Relaxed structures: Pnma NiSi(001) on R-3m Ge4As2Te7(0001)

7 cells of NiSi(001) on 8 of Ge4As2Te7(0001), with [2-10] along [41-50]; the film is strained by +2.2% and −2.3% in the plane and +0.5% along its normal. The learned potential PET-MAD placed the film on the substrate, for up to three pairs of terminations. DFT then relaxed up to 6 Å on each side of the interface, with the rest of the substrate held and the rest of the film rigid, and the same atoms of each slab alone.

The interface (16 As, 32 Ge, 70 Ni, 70 Si and 56 Te atoms), relaxed in r2SCAN+rVV10:
244
Lattice="-2.0711 10.762 0 -10.3557 -3.5873 0 0 0 50.4" pbc="T T F"
Te -10.354 -3.586 7.467
Te -8.283 0.001 7.467
Te -4.141 0.001 7.467
Te -10.354 3.588 7.467
Te -6.212 3.588 7.467
Te -2.07 3.588 7.467
Te -8.283 7.176 7.467
Te -4.141 7.175 7.467
As -10.355 -1.195 9.004
As -6.213 -1.195 9.004
As -8.284 2.392 9.004
As -4.141 2.392 9.004
As -10.355 5.979 9.004
As -6.213 5.979 9.004
As -2.07 5.979 9.004
As -4.141 9.566 9.004
Te -8.28 -2.39 10.839
Te -10.351 1.198 10.839
Te -6.209 1.198 10.839
Te -2.067 1.198 10.839
Te -8.28 4.785 10.839
Te -4.138 4.785 10.839
Te -6.209 8.372 10.839
Te -2.067 8.372 10.839
Ge -8.285 0 12.504
Ge -4.142 0 12.504
Ge 0 0 12.504
Ge -10.356 3.587 12.504
Ge -6.213 3.587 12.504
Ge -2.071 3.587 12.504
Ge -8.285 7.175 12.504
Ge -4.142 7.175 12.504
Te -10.356 -1.196 14.3
Te -6.213 -1.196 14.3
Te -8.285 2.392 14.3
Te -4.142 2.392 14.3
Te -10.356 5.979 14.3
Te -6.213 5.979 14.3
Te -2.071 5.979 14.3
Te -4.142 9.566 14.3
Ge -8.285 -2.391 16.013
Ge -10.356 1.196 16.013
Ge -6.213 1.196 16.013
Ge -2.071 1.196 16.013
Ge -8.285 4.783 16.013
Ge -4.142 4.783 16.013
Ge -6.213 8.37 16.013
Ge -2.071 8.37 16.013
Te -8.285 0 17.773
Te -4.142 0 17.773
Te 0 0 17.773
Te -10.356 3.587 17.773
Te -6.213 3.587 17.773
Te -2.071 3.587 17.773
Te -8.285 7.175 17.773
Te -4.142 7.175 17.773
Ge -10.356 -1.196 19.534
Ge -6.213 -1.196 19.534
Ge -8.285 2.392 19.534
Ge -4.142 2.392 19.534
Ge -10.356 5.979 19.534
Ge -6.213 5.979 19.534
Ge -2.071 5.979 19.534
Ge -4.142 9.566 19.534
Te -8.285 -2.391 21.247
Te -10.356 1.196 21.247
Te -6.213 1.196 21.247
Te -2.071 1.196 21.247
Te -8.285 4.783 21.247
Te -4.142 4.783 21.247
Te -6.213 8.37 21.247
Te -2.071 8.37 21.247
Ge -8.285 0 23.042
Ge -4.142 0 23.042
Ge 0 0 23.042
Ge -10.356 3.587 23.042
Ge -6.213 3.587 23.042
Ge -2.071 3.587 23.042
Ge -8.285 7.175 23.042
Ge -4.142 7.175 23.042
Te -10.348 6.019 24.644
Te -10.326 -1.171 24.702
Te -8.237 2.353 24.727
Te -6.211 5.985 24.716
Te -2.056 6.027 24.653
Te -4.118 9.646 24.747
Te -6.198 -1.141 24.778
Te -4.139 2.387 24.773
As -6.341 1.133 26.239
As -4.434 4.668 26.283
As -10.393 0.866 26.481
As -1.997 8.419 26.474
As -1.954 1.035 26.61
As -8.401 4.926 26.806
As -6.053 8.475 26.924
As -8.169 -2.475 27.532
Te -10.435 3.531 27.944
Te -2.097 3.616 28.043
Te -4.047 7.175 28.005
Te -6.297 3.67 28.256
Te -3.871 -0.047 28.379
Te -2.087 10.659 28.457
Te -8.158 0.069 28.584
Te -8.378 6.829 28.891
Si -10.924 4.504 30.31
Si -5.054 -1.555 30.405
Si -4.455 2.831 30.364
Si -1.173 3.019 30.369
Si -3.877 8.079 30.455
Si -7.68 3.632 30.574
Ni -3.02 -0.725 30.816
Ni -9.498 0.21 30.848
Ni -2.225 9.615 30.825
Ni -6.728 -0.125 30.92
Ni -5.654 4.761 30.936
Ni -9.042 5.505 30.928
Ni -2.889 4.437 30.963
Si -8.279 -1.713 31.169
Ni -10.352 -2.143 31.493
Ni -2.136 7.044 31.536
Ni -5.798 7.661 31.549
Ni -2.727 1.889 31.568
Ni -9.614 3.048 31.565
Ni -8.525 7.927 31.591
Ni -6.181 2.381 31.715
Si -4.702 0.613 31.959
Si -11.244 1.536 31.983
Si -4.158 5.991 31.987
Si -10.694 6.743 32.017
Si -8.075 1.24 32.181
Si -7.224 6.046 32.169
Si -1.512 0.022 32.256
Si -6.544 -1.041 33.078
Si -9.836 -0.509 33.07
Si -2.73 3.581 33.067
Si -5.921 4.072 33.12
Si -9.237 4.681 33.081
Si -2.122 8.722 33.055
Si -5.42 9.267 33.066
Ni -8.385 -2.345 33.635
Ni -1.272 1.752 33.721
Ni -4.48 2.217 33.665
Ni -7.838 2.818 33.705
Ni -11.021 3.272 33.681
Ni -3.937 7.403 33.688
Ni -7.163 7.876 33.71
Ni -4.84 -0.283 34.327
Ni -8.075 0.214 34.349
Ni -0.992 4.323 34.294
Ni -4.193 4.833 34.342
Ni -10.752 5.877 34.318
Ni -7.458 5.339 34.359
Ni -3.64 9.945 34.364
Si -6.273 1.583 34.933
Si -10.109 -3.036 34.969
Si -3.018 1.057 34.977
Si -9.546 2.081 34.972
Si -2.415 6.199 34.954
Si -5.652 6.689 34.973
Si -8.937 7.213 34.95
Si -8.264 -1.456 35.857
Si -1.162 2.644 35.857
Si -4.417 3.156 35.857
Si -7.672 3.668 35.857
Si -10.926 4.181 35.857
Si -3.825 8.281 35.857
Si -7.08 8.793 35.857
Ni -3.204 -0.614 36.463
Ni -6.458 -0.101 36.463
Ni -9.713 0.411 36.463
Ni -2.612 4.511 36.463
Ni -5.866 5.024 36.463
Ni -9.121 5.536 36.463
Ni -2.02 9.636 36.463
Ni -10.01 -2.15 37.15
Ni -2.909 1.95 37.15
Ni -6.164 2.462 37.15
Ni -9.418 2.975 37.15
Ni -2.317 7.074 37.15
Ni -5.572 7.587 37.15
Ni -8.827 8.099 37.15
Si -1.459 0.081 37.755
Si -4.713 0.594 37.755
Si -7.968 1.106 37.755
Si -11.223 1.618 37.755
Si -4.122 5.718 37.755
Si -7.376 6.231 37.755
Si -10.631 6.743 37.755
Si -6.554 -0.986 38.644
Si -9.809 -0.473 38.644
Si -2.708 3.626 38.644
Si -5.963 4.139 38.644
Si -9.217 4.651 38.644
Si -2.116 8.751 38.644
Si -5.371 9.264 38.644
Ni -8.358 -2.336 39.258
Ni -1.257 1.763 39.258
Ni -4.511 2.276 39.258
Ni -7.766 2.788 39.258
Ni -11.021 3.301 39.258
Ni -3.92 7.401 39.258
Ni -7.174 7.913 39.258
Ni -4.81 -0.306 39.921
Ni -8.065 0.207 39.921
Ni -0.964 4.306 39.921
Ni -4.218 4.819 39.921
Ni -7.473 5.331 39.921
Ni -10.728 5.844 39.921
Ni -3.626 9.944 39.921
Si -10.104 -3.061 40.5
Si -3.003 1.038 40.5
Si -6.258 1.551 40.5
Si -9.512 2.063 40.5
Si -2.411 6.163 40.5
Si -5.666 6.676 40.5
Si -8.921 7.188 40.5
Si -8.267 -1.46 41.482
Si -1.166 2.64 41.482
Si -4.42 3.152 41.482
Si -7.675 3.665 41.482
Si -10.93 4.177 41.482
Si -3.828 8.277 41.482
Si -7.083 8.789 41.482
Ni -3.211 -0.652 41.983
Ni -6.465 -0.139 41.983
Ni -9.72 0.373 41.983
Ni -2.619 4.473 41.983
Ni -5.873 4.986 41.983
Ni -9.128 5.498 41.983
Ni -2.027 9.598 41.983
Ni -10.016 -2.24 42.65
Ni -2.915 1.859 42.65
Ni -6.169 2.372 42.65
Ni -9.424 2.884 42.65
Ni -2.323 6.984 42.65
Ni -5.578 7.497 42.65
Ni -8.832 8.009 42.65
Si -1.471 0.112 43.109
Si -4.725 0.624 43.109
Si -7.98 1.137 43.109
Si -11.235 1.649 43.109
Si -4.133 5.749 43.109
Si -7.388 6.261 43.109
Si -10.643 6.774 43.109

The strained slab of Pnma NiSi(001) alone (70 Ni and 70 Si atoms), relaxed in r2SCAN+rVV10:
140
Lattice="-2.0711 10.762 0 -10.3557 -3.5873 0 0 0 25.92" pbc="T T F"
Si -8.253 -0.782 6.543
Si -10.877 4.793 6.518
Si -4.334 3.844 6.588
Si -3.71 8.168 6.726
Si -1.135 2.598 6.812
Si -7.621 3.604 7.007
Ni -8.887 5.536 7.145
Si -7.044 8.944 7.142
Ni -2.947 -0.732 7.205
Ni -6.291 0.025 7.183
Ni -9.921 0.562 7.178
Ni -2.314 4.557 7.166
Ni -2.192 9.755 7.204
Ni -6.027 5.175 7.265
Ni -7.035 -2.389 7.687
Ni -3.116 2.217 7.726
Ni -5.805 2.545 7.75
Ni -9.651 3.206 7.72
Ni -9.712 -2.024 7.764
Ni -1.978 7.188 7.78
Ni -5.465 7.645 7.939
Si -7.951 1.373 8.107
Si -1.43 0.502 8.226
Si -3.967 5.9 8.189
Si -7.434 6.61 8.321
Si -10.592 6.805 8.284
Si -4.51 0.63 8.389
Si -11.167 1.777 8.534
Si -6.536 -0.781 9.278
Si -9.711 -0.33 9.288
Si -2.674 3.784 9.314
Si -5.852 4.239 9.317
Si -9.168 4.803 9.298
Si -2.034 8.887 9.296
Si -5.245 9.382 9.381
Ni -7.705 2.944 9.822
Ni -8.274 -2.176 9.916
Ni -1.181 1.945 9.901
Ni -4.438 2.417 9.929
Ni -3.792 7.532 9.885
Ni -7.168 8.154 9.888
Ni -10.946 3.49 9.959
Ni -7.393 5.524 10.539
Ni -4.747 -0.108 10.577
Ni -7.999 0.419 10.563
Ni -0.892 4.489 10.611
Ni -4.159 5.027 10.577
Ni -10.674 6.06 10.566
Ni -3.508 10.142 10.587
Si -5.6 6.896 11.149
Si -10.025 -2.84 11.19
Si -2.917 1.228 11.186
Si -6.207 1.767 11.178
Si -9.418 2.264 11.18
Si -2.339 6.362 11.205
Si -8.854 7.389 11.194
Si -8.18 -1.27 12.083
Si -1.079 2.83 12.083
Si -4.334 3.342 12.083
Si -7.588 3.855 12.083
Si -10.843 4.367 12.083
Si -3.742 8.467 12.083
Si -6.997 8.98 12.083
Ni -3.12 -0.427 12.689
Ni -6.375 0.085 12.689
Ni -9.63 0.598 12.689
Ni -2.529 4.698 12.689
Ni -5.783 5.21 12.689
Ni -9.038 5.723 12.689
Ni -1.937 9.822 12.689
Ni -9.927 -1.964 13.376
Ni -2.826 2.136 13.376
Ni -6.08 2.649 13.376
Ni -9.335 3.161 13.376
Ni -2.234 7.261 13.376
Ni -5.489 7.773 13.376
Ni -8.743 8.286 13.376
Si -1.376 0.268 13.981
Si -4.63 0.78 13.981
Si -7.885 1.293 13.981
Si -11.139 1.805 13.981
Si -4.038 5.905 13.981
Si -7.293 6.417 13.981
Si -10.548 6.93 13.981
Si -6.471 -0.799 14.87
Si -9.726 -0.287 14.87
Si -2.625 3.813 14.87
Si -5.879 4.325 14.87
Si -9.134 4.838 14.87
Si -2.033 8.938 14.87
Si -5.288 9.45 14.87
Ni -8.274 -2.15 15.484
Ni -1.173 1.95 15.484
Ni -4.428 2.462 15.484
Ni -7.683 2.975 15.484
Ni -10.937 3.487 15.484
Ni -3.836 7.587 15.484
Ni -7.091 8.1 15.484
Ni -4.727 -0.119 16.146
Ni -7.981 0.393 16.146
Ni -0.88 4.493 16.146
Ni -4.135 5.005 16.146
Ni -7.39 5.518 16.146
Ni -10.644 6.03 16.146
Ni -3.543 10.13 16.146
Si -10.021 -2.875 16.726
Si -2.92 1.225 16.726
Si -6.174 1.737 16.726
Si -9.429 2.25 16.726
Si -2.328 6.35 16.726
Si -5.583 6.862 16.726
Si -8.837 7.375 16.726
Si -8.183 -1.274 17.708
Si -1.082 2.826 17.708
Si -4.337 3.339 17.708
Si -7.592 3.851 17.708
Si -10.846 4.364 17.708
Si -3.745 8.463 17.708
Si -7 8.976 17.708
Ni -3.127 -0.465 18.209
Ni -6.382 0.047 18.209
Ni -9.636 0.56 18.209
Ni -2.535 4.66 18.209
Ni -5.79 5.172 18.209
Ni -9.045 5.685 18.209
Ni -1.944 9.784 18.209
Ni -9.932 -2.054 18.876
Ni -2.831 2.046 18.876
Ni -6.086 2.558 18.876
Ni -9.341 3.071 18.876
Ni -2.24 7.171 18.876
Ni -5.494 7.683 18.876
Ni -8.749 8.196 18.876
Si -1.387 0.298 19.335
Si -4.642 0.811 19.335
Si -7.897 1.323 19.335
Si -11.151 1.836 19.335
Si -4.05 5.936 19.335
Si -7.305 6.448 19.335
Si -10.559 6.96 19.335
